Relaxed surfaces of Zr4B7Tl (P-6m2)

Miller indices refer to the conventional cell with roughly a = 3.2 Å, c = 32.7 Å. A slab's termination, or an adsorbate's site, needn't be the most stable one. Unless it was free, the lattice is the bulk crystal's, which may come from another functional.

A (10-10) slab (56 B, 8 Tl and 32 Zr atoms), relaxed in r2SCAN with the first 39 atoms held:
96
Lattice="3.1907 0 0 0 32.636 0 0 0 26.053" pbc="T T F"
B 1.595 0 11.184
B 1.595 3.536 11.184
B 1.595 7.075 11.184
B 1.595 10.621 11.184
B 1.595 22.015 11.184
B 1.595 25.561 11.184
B 1.595 29.1 11.184
Zr 0 1.771 12.105
Zr 0 5.3 12.105
Zr 0 8.848 12.105
Zr 0 12.314 12.105
Zr 0 20.322 12.105
Zr 0 23.788 12.105
Zr 0 27.336 12.105
Zr 0 30.865 12.105
B 1.595 0 13.026
B 1.595 3.536 13.026
B 1.595 7.074 13.026
B 1.595 10.615 13.026
Tl 1.595 14.872 13.026
Tl 1.595 17.764 13.026
B 1.595 22.021 13.026
B 1.595 25.562 13.026
B 1.595 29.1 13.026
B 0 0 13.948
B 0 3.536 13.948
B 0 7.075 13.948
B 0 10.621 13.948
B 0 22.015 13.948
B 0 25.561 13.948
B 0 29.1 13.948
Zr 1.595 1.771 14.869
Zr 1.595 5.3 14.869
Zr 1.595 8.848 14.869
Zr 1.595 12.314 14.869
Zr 1.595 20.322 14.869
Zr 1.595 23.788 14.869
Zr 1.595 27.336 14.869
Zr 1.595 30.865 14.869
B 1.595 0 7.84
B 1.595 3.54 7.842
B 1.595 7.082 7.842
B 1.595 25.554 7.842
B 1.595 29.096 7.842
B 1.595 10.671 7.859
B 1.595 21.965 7.859
B 0 0 8.367
B 0 3.54 8.369
B 0 7.082 8.369
B 0 10.692 8.37
B 0 21.944 8.37
B 0 25.554 8.369
B 0 29.096 8.369
Zr 1.595 1.77 9.373
Zr 1.595 5.309 9.371
Zr 1.595 8.88 9.353
Zr 1.595 12.359 9.384
Zr 1.595 20.277 9.384
Zr 1.595 23.756 9.353
Zr 1.595 27.327 9.371
Zr 1.595 30.866 9.373
Tl 0 14.904 9.873
Tl 0 17.732 9.873
B 0 0 10.273
B 0 3.537 10.272
B 0 7.082 10.272
B 0 10.647 10.274
B 0 21.989 10.274
B 0 25.554 10.272
B 0 29.099 10.272
B 0 0 15.796
B 0 3.536 15.797
B 0 7.077 15.797
B 0 10.608 15.794
B 0 22.028 15.794
B 0 25.559 15.797
B 0 29.1 15.797
Tl 0 14.84 16.026
Tl 0 17.796 16.026
B 1.595 0 16.695
B 1.595 3.534 16.697
B 1.595 7.064 16.697
B 1.595 10.585 16.684
B 1.595 22.051 16.684
B 1.595 25.572 16.697
B 1.595 29.102 16.697
Zr 0 5.298 17.549
Zr 0 27.338 17.549
Zr 0 1.771 17.552
Zr 0 8.844 17.551
Zr 0 23.792 17.551
Zr 0 30.865 17.552
Zr 0 12.222 17.673
Zr 0 20.414 17.673
Tl 1.595 14.761 18.995
Tl 1.595 17.875 18.995
